Relaxed surfaces of NiW5P20Si10 (Cmc21)

Miller indices refer to the conventional cell with roughly a = 17.2 Å, b = 6.0 Å, c = 25.3 Å. A slab's termination, or an adsorbate's site, needn't be the most stable one. Unless it was free, the lattice is the bulk crystal's, which may come from another functional.

A (221) slab (8 Ni, 160 P, 80 Si and 40 W atoms), relaxed in r2SCAN+rVV10 with the first 111 atoms held:
288
Lattice="9.1133 0 0 1.9526 50.8962 0 0 0 25.7484" pbc="T T F"
P 9.751 46.197 10.84
P 2.603 49.438 10.826
Si 1.301 15.741 10.855
W 3.281 19.313 10.869
P 3.912 36.75 10.918
P 5.861 40.009 10.917
W 4.55 6.559 10.958
Si 6.511 10.257 10.991
P 7.158 27.276 10.994
P 9.118 30.561 10.986
Ni 0.65 0.683 11.067
P 1.299 17.93 11.103
Si 9.735 48.423 11.096
Si 0.652 2.965 11.315
P 9.102 33.422 11.303
P 1.301 20.668 11.402
P 3.256 23.972 11.399
Si 3.904 40.968 11.388
W 5.85 44.679 11.429
P 4.565 11.237 11.486
P 6.502 14.499 11.475
W 7.169 31.944 11.523
Si 9.094 35.65 11.535
P 7.856 1.808 11.557
P 0.653 5.156 11.555
Si 1.31 22.902 11.627
P 3.901 43.212 11.649
P 0.651 7.892 11.867
Si 3.25 28.191 11.865
Si 4.552 15.467 11.966
W 6.516 19.168 11.995
P 7.152 36.623 12.041
P 3.917 46.072 11.969
P 5.866 49.357 11.955
W 7.785 6.453 12.088
Si 0.643 10.121 12.139
P 3.253 30.437 12.105
P 9.142 39.923 12.07
P 4.561 17.708 12.205
P 1.287 27.169 12.169
Si 3.925 48.297 12.234
Si 3.909 2.693 12.412
P 3.267 33.296 12.432
P 0.666 14.402 12.549
P 4.568 20.547 12.531
P 6.501 23.847 12.509
Si 7.157 40.853 12.527
W 9.094 44.575 12.534
P 7.81 11.115 12.596
W 1.313 31.847 12.615
P 1.924 1.686 12.652
P 3.909 4.931 12.675
Si 3.284 35.524 12.672
Si 4.555 22.782 12.776
P 7.157 43.094 12.763
P 3.92 7.772 12.988
Si 6.514 28.079 12.972
Si 7.816 15.333 13.071
W 9.753 19.064 13.144
P 7.146 45.933 13.082
P 9.107 49.233 13.077
W 1.972 6.326 13.224
Si 3.908 10.007 13.233
P 4.563 27.026 13.239
P 6.505 30.317 13.232
P 10.415 36.453 13.16
P 3.21 39.801 13.165
P 7.813 17.576 13.331
Si 7.158 48.168 13.336
Ni 10.416 38.596 13.395
Si 7.162 2.556 13.548
P 6.498 33.158 13.54
P 7.799 20.437 13.642
P 9.764 23.677 13.627
P 1.959 10.99 13.72
P 3.908 14.249 13.719
Si 10.414 40.877 13.656
W 3.281 44.449 13.67
P 5.205 1.516 13.796
P 7.165 4.801 13.788
W 4.55 31.695 13.759
Si 6.511 35.393 13.793
Si 7.782 22.663 13.898
Ni 9.763 25.819 13.869
P 10.412 43.066 13.904
P 7.149 7.661 14.105
Si 9.765 28.101 14.116
Si 1.952 15.208 14.19
W 3.897 18.918 14.231
P 10.415 45.804 14.203
P 3.256 49.108 14.201
W 5.216 6.184 14.324
Si 7.141 9.89 14.336
P 4.565 36.373 14.287
P 6.502 39.635 14.276
P 1.948 17.451 14.45
P 7.856 26.944 14.359
P 9.767 30.292 14.356
Si 10.423 48.038 14.428
Si 1.298 2.431 14.666
P 9.764 33.028 14.668
P 5.2 10.863 14.842
P 1.964 20.311 14.77
P 3.914 23.596 14.756
Si 4.552 40.603 14.767
W 6.516 44.304 14.796
P 1.301 4.676 14.906
P 7.189 14.162 14.871
W 7.785 31.589 14.889
Si 9.756 35.257 14.94
P 8.447 1.409 14.97
P 6.195 7.594 6.542
P 8.761 32.994 6.963
P 7.596 45.829 7.191
P 6.204 27.824 7.33
P 2.091 47.444 7.389
P 3.909 9.715 7.61
P 5.139 40.2 7.646
P 5.814 15.099 7.742
P 0.83 18.224 7.704
P 2.653 24.348 7.776
Si 8.079 28.667 7.849
P 3.821 37.066 7.755
Si 6.036 9.303 7.928
P 8.446 30.841 7.904
P 6.906 2.263 7.958
W 4.362 7.224 8.071
P 9.887 21.044 8.051
Si 1.49 16.185 8.151
W 2.775 19.627 8.196
P 3.43 43.802 8.237
P 5.243 49.548 8.167
P 8.877 5.477 8.3
P 8.602 40.433 8.342
W 5.591 45.105 8.345
Si 9.104 47.131 8.304
Si 8.719 3.316 8.395
P 5.871 37.058 8.386
Si 3.702 41.654 8.385
Ni 2.567 26.458 8.513
P 8.996 8.154 8.572
Si 3.852 15.637 8.594
P 9.765 27.444 8.644
P 2.694 30.9 8.641
W 6.949 32.574 8.577
Si 1.092 23.116 8.653
P 6.055 24.097 8.792
Si 8.701 34.353 8.783
P 3.499 46.397 8.811
W 6.807 6.919 8.897
P 6.973 11.166 8.931
Si 2.456 28.759 8.939
Si 3.411 48.619 8.885
Si 3.239 3.069 9
P 3.998 17.813 9.017
P 2.741 33.556 8.971
P 9.168 14.772 9.143
W 5.603 19.516 9.07
Si 6.665 41.07 9.067
P 3.254 5.336 9.176
Si 8.923 10.183 9.175
P 1.244 2.054 9.274
P 4.02 21.242 9.319
Si 4.036 23.506 9.343
W 9.793 32.215 9.307
Si 2.679 35.775 9.294
Ni 4.447 38.647 9.309
P 8.575 49.162 9.27
Si 5.952 28.44 9.435
P 9.568 36.407 9.422
W 8.3 44.972 9.426
Si 7.018 15.638 9.533
P 6.507 43.312 9.52
W 9.086 19.431 9.748
P 2.643 40.204 9.685
Si 3.328 10.351 9.798
P 5.91 30.7 9.84
Si 6.419 48.741 9.835
W 1.284 6.662 9.858
P 3.142 8.164 9.899
P 3.965 27.397 9.884
Si 6.5 2.858 10.024
P 7.197 17.891 9.985
P 6.493 46.465 10.005
Si 9.646 41.01 10.144
P 1.336 11.347 10.265
P 7.197 20.853 10.336
P 9.088 24.129 10.271
P 4.509 1.887 10.406
P 3.185 14.56 10.429
Si 7.084 23.118 10.445
W 3.982 32.072 10.43
P 5.815 33.642 10.381
Si 5.852 35.872 10.358
W 2.563 44.752 10.373
P 6.47 5.113 10.457
P 9.741 43.267 10.533
Ni 1.211 13.472 10.552
Si 9.123 28.283 10.686
P 6.456 8.051 10.914
P 4.596 42.819 14.827
Si 1.976 22.568 15.095
P 1.325 7.587 15.244
W 7.035 18.812 15.311
Si 3.961 27.73 15.299
P 7.835 36.338 15.33
P 4.6 45.752 15.315
W 8.488 6.115 15.409
Si 5.166 14.931 15.389
P 5.248 17.182 15.396
P 3.85 30.007 15.409
P 9.75 39.455 15.42
P 6.594 48.91 15.38
P 1.904 26.778 15.486
Si 1.395 9.832 15.601
P 5.238 20.392 15.678
Si 4.572 48.014 15.715
P 3.899 32.988 15.765
P 7.95 42.71 15.841
Si 4.63 2.177 15.937
P 4.546 4.445 15.862
P 7.215 23.572 15.91
Si 7.785 40.512 15.92
W 9.773 44.252 15.901
P 8.451 10.712 16.015
W 1.999 31.49 16.001
P 1.203 14.085 16.114
P 4.534 7.616 16.155
Si 4.05 35.226 16.236
P 2.41 1.427 16.328
Ni 8.336 12.914 16.312
Si 5.222 22.572 16.269
Ni 9.451 50.847 16.264
W 1.328 18.643 16.427
Si 7.038 27.333 16.437
P 7.036 29.619 16.36
W 2.775 5.948 16.489
Si 2.107 40.688 16.505
P 9.71 48.67 16.546
Si 8.255 15.17 16.628
P 1.92 36.099 16.625
P 7.784 45.532 16.578
Si 4.464 9.841 16.748
Si 8.677 22.13 16.743
W 5.455 31.328 16.679
P 8.432 17.396 16.794
P 7.064 33.026 16.768
P 4.058 39.701 16.804
W 4.254 43.931 16.86
Si 7.953 2.288 16.966
P 8.449 20.029 16.955
P 4.992 26.783 16.968
Si 3.043 14.96 17.14
W 4.569 18.644 17.085
Si 9.903 27.813 17.116
Si 7.646 47.79 17.068
P 4.943 13.623 17.202
P 1.383 23.337 17.176
Si 7.216 35.211 17.157
P 2.029 42.713 17.183
P 7.657 4.522 17.259
P 6.041 1.159 17.426
Si 0.836 4.642 17.383
W 5.553 5.934 17.381
P 7.658 7.28 17.43
Si 7.284 9.402 17.414
P 2.465 10.448 17.382
Si 2.351 47.543 17.396
W 8.305 31.193 17.543
P 2.204 45.389 17.482
P 2.808 17.077 17.623
Si 9.585 34.686 17.624
P 1.258 29.869 17.697
W 6.701 43.627 17.676
Si 5.025 41.553 17.79
P 4.148 48.636 17.787
P 1.045 2.439 17.875
Si 2.989 21.928 17.89
P 5.264 35.758 18.022
P 7.061 13.855 18.056
P 2.683 19.796 18.116
P 8.333 26.768 18.113
P 10.212 32.646 18.054
P 7.157 41.131 18.1
P 4.84 22.854 18.403
P 5.699 10.256 18.533
P 3.694 5.818 18.747
P 4.879 43.241 19.211

A (423) slab (10 Ni, 200 P, 100 Si and 50 W atoms), relaxed in r2SCAN+rVV10 with the first 130 atoms held:
360
Lattice="20.9517 0 0 -5.3799 26.3395 0 0 0 26.4515" pbc="T T F"
W 5.091 6.422 11.176
Ni 2.267 13.516 11.2
P -1.707 14.69 11.207
P 1.964 1.551 11.254
Si 18.969 2.554 11.256
P 1.133 7.88 11.266
Si 17.264 15.711 11.34
P -0.581 21.033 11.343
P 13.025 4.863 11.403
Si 16.142 10.182 11.421
P 11.324 18.006 11.495
Si 14.453 23.326 11.482
P 10.468 24.408 11.473
Ni 9.908 0.23 11.598
W 11.061 6.314 11.634
P 14.164 11.217 11.552
W 7.353 19.477 11.572
Si 3.97 2.432 11.715
P 7.07 7.751 11.727
P 4.201 14.595 11.685
P 7.974 1.401 11.768
Si 2.263 15.718 11.847
P 5.388 20.906 11.83
P 18.976 4.725 11.878
Si 1.119 10.031 11.912
P -0.849 11.081 12.018
P 17.275 17.877 11.962
Si -0.57 23.19 11.978
P -4.531 24.269 11.956
W 16.996 6.146 12.127
W 13.288 19.355 12.079
P 13.882 1.225 12.222
Si 9.912 2.436 12.233
P 13.035 7.623 12.219
P 10.211 14.446 12.199
Si 8.205 15.437 12.283
P 11.314 20.773 12.287
P 3.966 4.592 12.357
Si 7.081 9.909 12.362
P 1.408 24.134 12.423
P 5.104 10.939 12.501
P 2.26 17.833 12.466
W -1.694 19.2 12.523
Si 5.392 23.052 12.473
W 1.996 6.022 12.622
P 16.138 14.278 12.625
P 19.793 1.1 12.738
Si 15.862 2.158 12.657
P 18.961 7.49 12.676
Si 14.157 15.293 12.735
P 9.914 4.553 12.846
Si 13.053 9.775 12.841
P -3.673 20.618 12.77
P 8.208 17.604 12.899
Si 11.296 22.923 12.916
P 7.368 23.994 12.895
P 11.042 10.761 12.955
W 4.273 19.082 12.997
Si 0.844 2.007 13.136
W 7.901 5.892 13.067
P 1.159 14.176 13.058
P 4.813 0.953 13.158
P 3.978 7.336 13.155
Si -0.844 15.155 13.209
P 2.264 20.479 13.229
P 15.851 4.319 13.294
Si 18.957 9.646 13.284
P 13.307 23.816 13.348
P 16.981 10.668 13.433
P 14.151 17.459 13.374
W 10.179 18.953 13.442
Si -3.684 22.779 13.391
W 13.868 5.737 13.53
P 10.741 0.866 13.608
Si 6.795 1.869 13.61
P 9.91 7.196 13.62
Ni 11.044 12.831 13.555
P 7.07 14.005 13.562
Si 5.089 15.026 13.694
P 8.197 20.348 13.697
P 0.85 4.178 13.758
Si 3.967 9.498 13.775
P -0.85 17.321 13.849
Si 2.279 22.641 13.837
P -1.707 23.723 13.827
P 1.99 10.532 13.906
W 16.13 18.792 13.927
W -1.113 5.63 13.988
P 12.978 13.91 14.039
Ni 13.305 25.885 13.952
P 16.751 0.716 14.122
Si 12.747 1.747 14.069
P 15.847 7.066 14.082
P 6.801 4.04 14.232
Si 11.04 15.034 14.201
P 14.165 20.221 14.184
Si 9.896 9.346 14.267
P 5.1 17.192 14.316
Si 8.207 22.505 14.333
P 4.246 23.584 14.311
P 7.929 10.397 14.373
W 1.113 18.67 14.433
W 4.821 5.461 14.481
P 1.707 0.541 14.576
Si 18.689 1.751 14.588
P 0.861 6.938 14.573
P -1.964 13.761 14.553
Si 16.982 14.752 14.637
P -0.861 20.088 14.641
P 12.743 3.907 14.711
Si 15.858 9.224 14.717
P 11.038 17.149 14.82
Si 14.169 22.368 14.827
P 10.185 23.449 14.777
P 13.881 10.254 14.855
W 7.083 18.515 14.877
Si 3.688 1.473 15.012
W 10.773 5.337 14.977
P 6.786 6.805 15.03
P 3.964 13.593 14.98
P 7.619 0.415 15.093
Si 1.982 14.609 15.09
P 5.104 19.933 15.125
P 18.691 3.868 15.2
Si 0.879 9.091 15.196
P 16.145 23.31 15.249
P -1.132 10.076 15.31
P 16.986 16.919 15.254
Si -0.879 22.239 15.27
W 13.05 18.398 15.352
P 14.343 21.819 6.775
P 1.88 8.298 7.079
P -0.83 21.695 7.14
P 17.168 2.974 7.227
P 8.536 10.101 7.316
P 13.762 15.829 7.331
P 16.505 8.683 7.401
P 3.718 24.305 7.492
P -1.225 15.975 7.651
P 7.886 5.379 7.763
P 10.701 22.97 7.785
P 2.113 2.412 7.859
P 14.445 11.992 7.944
W 16.153 20.894 7.931
P 13.305 5.897 8.009
P -0.507 10.314 7.97
Si 11.957 16.85 8.048
P 5.489 18.735 7.974
P 8.189 3.171 8.096
W -0.256 7.758 8.065
Si 12.683 3.825 8.227
P 4.965 16.429 8.161
Si 18.891 3.579 8.324
Si 10.467 9.481 8.299
Si 16.104 10.609 8.341
P 11.815 19.014 8.293
W 0.978 20.759 8.28
Si 8.561 22.347 8.33
Si -3.064 16.756 8.417
Si 15.113 23.231 8.366
P -4.29 24.94 8.401
P 19.302 5.77 8.553
P 7.547 8.621 8.603
P -3.387 18.947 8.602
P 5.552 21.54 8.622
Si 1.49 9.776 8.703
Ni 14.333 14.079 8.722
P 10.411 15.424 8.728
Si 8.313 16.345 8.659
W 7.45 20.175 8.722
Si 0.135 23.053 8.717
P 1.922 24.692 8.683
P 14.095 2.202 8.811
Si 10.39 3.246 8.801
Si 3.813 3.373 8.805
W 11.423 7.27 8.782
P 5.282 11.682 8.766
P 3.989 5.553 8.923
W 6.183 6.701 8.894
Si 2.859 16.695 8.88
W 17.276 7.178 8.998
P 13.33 8.563 9.038
W 13.9 20.371 8.953
Si 5.364 23.766 8.976
P 7.616 24.384 8.951
Ni 1.2 0.73 9.131
Si 7.212 10.758 9.11
P 2.331 18.82 9.061
Si 16.168 3.13 9.174
P 11.232 11.475 9.164
P 11.715 21.544 9.166
W 1.961 7.131 9.267
P 16.446 15.264 9.261
Si 14.488 16.358 9.339
W -1.262 20.219 9.298
P 20.142 2.032 9.361
Si 13.363 10.777 9.473
P 10.351 5.288 9.636
Si 1.163 3.057 9.748
P 4.277 8.216 9.723
P 19.119 8.407 9.748
P 1.528 15.113 9.75
P -3.298 21.616 9.664
Si 11.639 23.668 9.727
P 13.71 24.52 9.689
P 5.186 1.959 9.814
Si -0.598 16.082 9.751
P 8.536 18.302 9.757
W 4.415 19.889 9.844
W 8.591 6.826 9.875
P 16.161 5.245 9.994
Si -1.649 10.577 9.976
P 17.291 11.561 9.974
Si -3.318 23.831 10.04
P 14.483 18.422 10.147
P 2.51 21.427 10.051
Si 7.204 2.911 10.181
P 7.426 14.941 10.232
W 10.391 19.798 10.235
P -1.127 24.419 10.172
W 14.213 6.675 10.273
Si 5.455 15.943 10.336
P 10.99 1.735 10.357
Si 4.403 10.435 10.357
P 2.273 11.25 10.393
P 1.163 5.167 10.472
P -0.622 18.218 10.536
P 10.268 8.355 10.589
P 8.547 21.349 10.556
Si 2.52 23.624 10.562
Si 13.019 2.656 10.749
P 13.363 14.879 10.65
W 16.426 19.77 10.715
P 16.958 1.687 10.754
W -0.817 6.53 10.788
Si 11.308 15.82 10.761
P 7.131 5.069 10.855
P 16.118 8.021 10.889
Si 10.191 10.551 10.927
P 8.156 11.414 11.038
Si 8.418 23.576 10.959
P 4.556 24.472 10.96
P 5.386 18.075 11.127
W 1.31 19.616 11.14
P 14.479 21.168 11.079
P 13.608 0.189 15.381
W 16.743 5.218 15.375
P 12.743 6.673 15.407
P 9.992 13.444 15.396
P 11.072 19.872 15.527
Si 9.698 1.224 15.613
P 3.612 3.641 15.564
Si 7.967 14.336 15.565
Si 6.798 8.988 15.722
P 2.125 16.793 15.658
W -2.019 18.287 15.74
W 1.72 5.102 15.839
P 4.767 9.921 15.84
Si 5.07 22.117 15.756
P 1.203 23.02 15.787
Si 15.519 1.171 15.895
P 18.696 6.608 15.978
Ni -1.744 12.128 15.998
P 8.038 16.583 16.008
P 15.78 13.469 16.085
P 16.908 19.624 16.115
P 7.043 23.106 16.138
P 9.693 3.472 16.201
Si 12.702 8.827 16.159
Si 13.662 14.241 16.213
P 19.304 0.342 16.277
Si 0.436 1.201 16.293
W 7.703 4.946 16.279
P 10.706 9.79 16.317
W 4.052 18.131 16.278
Ni 1.427 25.151 16.293
P 15.558 3.349 16.417
P 3.658 6.433 16.434
Si 10.938 21.977 16.363
P 2.077 19.546 16.543
Si -1.073 14.294 16.648
W 9.88 18.058 16.607
P 6.845 12.798 16.73
P 12.998 22.842 16.749
W 13.592 4.773 16.801
Si 18.69 8.713 16.81
P 16.615 9.686 16.818
P 13.656 16.499 16.775
P 8.032 19.571 16.83
Si -4.046 21.797 16.815
P 4.359 0.389 16.905
P 0.396 3.332 16.894
P 9.611 6.334 16.892
P 1.055 13.56 16.897
Si 5.047 14.141 16.868
Si 6.511 1.087 17.024
P -1.039 16.512 17.023
Ni 9.894 24.454 17.016
W 15.755 17.645 17.148
P -2.004 22.713 17.192
P 5.236 26.154 17.167
W 19.259 4.637 17.259
Si 3.684 8.532 17.275
P 1.639 9.499 17.291
Si 12.732 0.638 17.363
Si 2.021 21.617 17.443
P 15.691 5.917 17.474
Si 10.836 13.63 17.489
P 5.221 16.295 17.486
P 16.261 0.026 17.641
P 6.581 3.269 17.55
Si 15.359 8.062 17.649
W 0.941 17.667 17.602
P 13.841 19.164 17.59
Si 7.809 21.645 17.633
W 4.518 4.503 17.657
P 12.848 12.787 17.661
Si 16.974 14.406 17.703
Si 18.104 1.782 17.754
P 7.743 9.353 17.792
Si 14.257 21.34 17.809
P 4.107 22.517 17.753
Si 3.433 2.236 17.892
P 12.571 2.851 17.876
W 11.102 4.653 17.89
P 0.454 5.881 17.863
Si 9.837 8.388 17.913
P -1.094 19.076 17.876
P -2.305 13.01 17.982
Si 1.924 15.351 18.007
W 7.335 17.601 18.02
Si 0.172 7.999 18.07
Ni 7.79 11.589 18.114
Si -0.683 21.178 18.147
W 17.039 3.951 18.226
P 6.503 5.88 18.207
P 10.68 15.768 18.167
W 11.837 17.777 18.183
P 9.795 22.55 18.222
P 2.159 25.881 18.238
P 1.256 1.822 18.289
P 12.616 6.348 18.439
P 13.27 8.505 18.355
Si 5.62 20.974 18.361
Si 6.12 7.995 18.518
P 5.245 18.834 18.465
Si 9.223 0.909 18.605
Si 8.541 15.46 18.636
P 9.016 25.808 18.622
P 4.018 14.843 18.724
P 8.892 13.239 18.754
P 16.603 16.261 18.786
P 15.966 22.089 18.797
P -1.592 8.943 18.868
P 9.672 18.294 19.037
P 0.94 21.972 19.299
P 18.926 3.155 19.371
P 4.349 8.823 19.35
P 3.533 3.768 19.553
P 1.596 16.874 19.622

A (210) slab (10 Ni, 200 P, 100 Si and 50 W atoms), relaxed in r2SCAN+rVV10:
360
Lattice="20.9517 0 0 0 25.2916 0 0 0 26.8602" pbc="T T F"
P 2.154 1.779 7.501
Si 18.358 10.013 7.486
Si 18.37 2.568 7.613
P 4.662 7.653 7.576
P 4.3 23.66 7.581
P 4.526 4.883 7.699
P 2.324 17.535 7.657
P 2.343 20.365 7.731
P 8.215 1.922 7.764
P 8.228 10.72 7.784
P 17.947 16.35 7.756
P 17.967 21.566 7.798
P 2.447 11.083 7.855
P 3.968 13.911 7.948
Si 2.567 22.511 8.047
P 10.388 23.393 8.022
P 18.334 7.83 8.074
W 18.348 18.991 8.054
P 8.079 20.304 8.126
Si 3.93 2.833 8.196
P 18.339 4.696 8.242
Si 4.085 9.63 8.24
P 10.397 14.319 8.184
Si 2.387 15.427 8.172
P 14.214 1.649 8.348
P 14.244 10.902 8.35
P 8.245 17.521 8.262
P 10.367 7.655 8.41
P 16.494 14.808 8.448
P 16.509 23.139 8.436
P 10.389 4.884 8.453
W 4.18 18.938 8.475
Si 8.586 22.372 8.607
Si 9.929 2.763 8.735
W 8.397 6.251 8.722
Si 9.91 9.761 8.682
Si 8.59 15.397 8.69
Si 16.212 2.442 8.837
P 16.237 4.689 8.785
P 16.256 7.851 8.76
Si 16.259 10.119 8.807
P 14.198 20.275 8.792
W 3.011 6.373 8.895
P 14.229 17.67 8.876
P 0.848 23.64 8.949
P 20.009 1.692 9.05
P 19.88 10.966 8.998
P 0.688 14.315 9.041
Ni 1.054 0.518 9.148
Si 1.008 2.854 9.071
P 0.937 5.073 9.135
P 0.923 7.716 9.13
Si 0.943 9.957 9.139
Si 19.659 15.537 9.09
Si 19.738 22.444 9.05
Si 14.554 15.584 9.243
W 9.904 19.089 9.194
Si 14.567 22.335 9.188
P 20.043 17.706 9.297
W 16.288 19.013 9.322
P 20.086 20.266 9.275
W 14.635 6.283 9.414
W 19.751 6.349 9.354
W 1.185 18.95 9.356
P 5.155 1.531 9.51
Si 5.08 22.855 9.465
W 5.585 6.3 9.597
P 5.206 11.001 9.559
Ni 3.161 12.479 9.573
Si 5.089 15.015 9.556
Si 7.244 2.414 9.652
Si 7.347 10.16 9.709
P 5.18 17.232 9.699
P 5.176 20.62 9.733
P 7.168 23.724 9.694
P 7.132 14.087 9.757
W 6.885 18.915 9.857
P 7.223 4.639 9.997
P 7.271 7.931 9.964
Si 11.124 15.294 10.018
Si 11.149 22.878 9.984
P 11.139 1.526 10.134
Si 13.235 2.442 10.141
P 11.18 10.937 10.115
Ni 10.991 13.086 10.055
W 11.315 6.307 10.248
Si 13.294 10.115 10.155
P 13.103 14.2 10.303
P 11.171 17.458 10.258
P 11.224 20.663 10.287
P 13.219 23.769 10.282
P 13.12 4.696 10.401
P 13.148 7.877 10.418
W 12.945 19.011 10.522
P 17.026 1.56 10.741
P 16.982 11.055 10.724
Si 16.841 15.245 10.704
Si 16.914 22.754 10.675
P 18.933 23.72 10.718
Si 18.996 2.57 10.849
W 16.916 6.307 10.837
Si 18.947 10.049 10.798
P 18.868 14.302 10.797
P 1.879 1.73 10.874
P 1.985 10.936 10.898
Si 1.772 15.214 10.903
Si 1.885 22.728 10.897
P 18.896 4.851 11.029
P 3.912 4.973 11.001
P 3.938 7.644 11.005
P 18.858 7.801 11.015
P 16.909 17.478 10.99
W 18.823 19.022 10.978
P 16.905 20.531 11.003
Si 3.942 2.654 11.072
Si 3.99 9.909 11.138
P 1.897 17.478 11.106
W 3.895 18.922 11.131
P 1.93 20.437 11.086
W 1.724 6.365 11.158
P 3.783 14.2 11.163
P 3.895 23.704 11.185
Si 7.911 22.66 11.548
P 8.094 1.602 11.587
W 8.004 6.303 11.62
P 8.097 11.056 11.635
Si 7.946 15.184 11.581
P 7.878 17.489 11.634
P 7.849 20.371 11.611
P 10.012 14.283 11.746
Ni 10.032 0.469 11.803
Si 10.047 2.733 11.759
P 10.054 4.963 11.836
Si 10.057 9.982 11.849
W 9.896 18.973 11.801
P 9.968 23.598 11.792
P 10.055 7.7 11.854
P 13.926 1.558 12.123
W 13.969 6.278 12.164
P 13.891 11.02 12.159
Si 13.807 15.264 12.193
Si 13.831 22.694 12.189
P 13.813 17.556 12.307
P 13.808 20.412 12.333
P 15.765 23.806 12.31
Si 15.892 2.56 12.372
P 15.885 7.774 12.449
Si 15.871 10.054 12.38
P 15.75 14.197 12.359
P 15.912 4.838 12.472
Ni 19.751 13.15 12.531
W 15.798 19 12.549
Si 19.799 22.725 12.523
P 19.812 11.017 12.617
Si 19.736 15.397 12.572
P 19.741 17.593 12.636
P 19.773 20.482 12.626
P 0.838 23.704 12.643
P 19.831 1.592 12.67
Si 0.881 2.539 12.725
P 0.84 4.788 12.691
W 19.898 6.377 12.663
P 0.855 7.94 12.699
P 0.733 14.268 12.656
W 0.778 18.982 12.679
Si 0.907 10.184 12.763
P 4.806 1.68 12.928
W 4.854 6.311 12.908
P 4.824 10.977 12.947
P 4.696 17.486 13
P 4.695 20.345 13.002
Si 4.702 22.624 13.006
Si 4.714 15.184 13.064
Si 6.838 2.583 13.184
P 6.828 4.865 13.229
P 6.832 7.746 13.213
Si 6.835 10.001 13.164
W 6.677 18.933 13.176
P 6.701 23.629 13.167
P 6.75 14.264 13.26
P 10.804 1.618 13.6
P 10.726 17.511 13.631
P 10.723 20.392 13.647
W 10.878 6.287 13.685
P 10.854 10.984 13.694
Si 10.717 15.229 13.676
Si 10.719 22.647 13.696
Si 12.841 2.538 13.796
P 12.858 4.84 13.86
P 12.859 7.699 13.858
Si 12.852 9.978 13.855
P 12.749 14.326 13.933
P 12.73 23.622 13.913
W 12.7 18.957 13.952
Si 16.674 15.185 14.135
Si 16.647 22.83 14.097
P 16.821 1.622 14.204
P 18.765 4.947 14.225
W 16.777 6.336 14.181
P 18.733 7.836 14.235
P 16.717 11.058 14.218
P 18.675 14.238 14.19
P 16.714 17.433 14.169
W 18.608 19.022 14.197
P 16.7 20.586 14.162
P 18.695 23.663 14.243
Ni 18.755 0.504 14.329
Si 18.77 2.751 14.289
W 1.756 6.354 14.312
Si 18.707 10.079 14.337
P 1.643 17.484 14.388
P 1.669 20.42 14.411
P 1.805 1.551 14.502
P 3.747 7.766 14.528
P 1.789 11.16 14.55
Si 1.662 15.206 14.488
Si 1.683 22.699 14.48
P 3.741 4.91 14.553
Si 3.748 2.618 14.667
Si 3.724 10.048 14.671
P 3.628 14.204 14.737
W 3.585 18.923 14.696
P 3.664 23.666 14.702
P 7.501 17.609 15.024
P 7.5 20.345 15.006
Si 7.497 22.628 15.011
P 7.543 1.637 15.114
W 7.659 6.327 15.059
P 7.587 10.952 15.068
Ni 7.523 13.115 15.057
Si 7.508 15.379 15.102
P 9.676 4.843 15.226
P 9.705 7.725 15.249
W 9.55 18.949 15.24
P 9.457 23.702 15.225
Si 9.608 2.538 15.279
Si 9.644 10.014 15.312
P 9.46 14.248 15.274
P 13.771 1.554 15.697
W 13.66 6.276 15.73
P 13.659 11.058 15.675
W 15.831 19.011 15.702
Si 13.565 22.554 15.722
P 15.658 4.832 15.754
P 15.625 7.792 15.774
Si 13.612 15.3 15.788
P 19.61 17.497 15.831
P 19.648 20.447 15.846
P 0.645 4.832 15.87
W 19.683 6.376 15.882
P 0.649 7.886 15.857
P 13.643 17.619 15.859
P 13.616 20.29 15.855
Si 15.782 2.568 15.958
Si 15.67 10.082 15.963
P 15.676 14.375 15.986
Si 19.511 15.216 16.012
W 0.638 18.953 16.023
P 15.569 23.582 15.962
P 19.638 1.656 16.063
P 19.573 11.074 16.142
P 0.529 14.206 16.12
Si 19.559 22.695 16.063
P 0.572 23.7 16.136
Si 0.714 2.599 16.156
Si 0.64 10.109 16.185
W 4.61 6.366 16.338
P 4.406 20.522 16.442
P 4.434 17.342 16.459
P 4.451 1.554 16.558
P 6.383 4.812 16.603
P 6.33 8.017 16.573
P 4.335 11.124 16.578
W 6.24 18.953 16.612
P 6.416 14.172 16.726
Si 4.319 15.087 16.719
Si 4.261 22.761 16.705
P 6.375 23.583 16.745
Ni 6.564 0.441 16.805
Si 6.431 2.648 16.843
Si 6.405 10.232 16.876
P 10.331 17.285 16.863
P 10.284 20.576 16.897
W 10.67 6.27 17.003
P 10.422 1.441 17.103
P 12.378 7.974 17.128
P 12.375 4.586 17.161
P 10.387 11.078 17.166
Si 10.31 15.059 17.208
Si 10.207 22.806 17.152
Si 12.465 2.369 17.304
W 11.969 18.945 17.263
P 12.349 23.647 17.301
Ni 14.394 25.125 17.287
Si 12.474 10.209 17.395
P 12.4 14.177 17.35
W 2.919 18.929 17.446
W 16.369 6.305 17.504
W 1.267 6.367 17.538
W 18.755 18.995 17.506
Si 3 2.938 17.617
P 18.463 5.06 17.563
P 18.42 7.62 17.585
W 7.65 6.443 17.666
Si 2.987 9.689 17.673
Ni 16.501 13.164 17.712
P 16.618 17.719 17.725
P 16.632 20.362 17.731
Si 16.611 22.603 17.721
P 16.867 1.669 17.819
Si 18.848 2.891 17.771
Si 18.769 9.798 17.81
P 18.497 14.337 17.811
Si 16.546 15.5 17.789
P 16.706 10.994 17.912
P 18.627 23.612 17.862
P 3.326 5.024 17.985
Si 1.342 15.088 18.023
W 14.543 19.019 17.966
P 3.357 7.629 18.068
Si 7.625 15.408 18.125
P 1.318 17.334 18.075
W 9.157 18.897 18.138
P 1.299 20.497 18.1
Si 1.296 22.765 18.054
Si 8.964 2.751 18.17
Si 7.644 22.407 18.178
Si 8.968 9.727 18.254
P 1.061 2.163 18.412
W 13.374 6.292 18.385
P 1.046 10.494 18.424
P 7.166 17.53 18.407
P 3.341 14.295 18.512
P 7.187 20.301 18.45
P 3.31 23.548 18.511
P 9.31 4.876 18.599
P 20.167 17.342 18.618
Si 13.469 22.276 18.62
P 7.157 1.673 18.677
Si 15.168 2.781 18.688
P 9.475 7.658 18.735
Si 13.625 15.479 18.664
W 20.158 6.346 18.806
Si 14.988 9.865 18.813
P 7.167 10.748 18.839
P 20.172 20.476 18.786
P 13.587 1.265 18.912
P 15.108 23.729 19.005
P 20.56 3.704 19.104
P 15.211 7.719 19.129
P 20.539 8.92 19.062
P 9.34 14.568 19.096
P 9.326 23.366 19.076
P 15.231 4.889 19.203
Si 20.136 15.213 19.248
P 13.029 17.528 19.161
P 13.254 11.014 19.28
P 12.893 20.299 19.284
P 15.401 14.424 19.359
Si 20.149 22.658 19.374
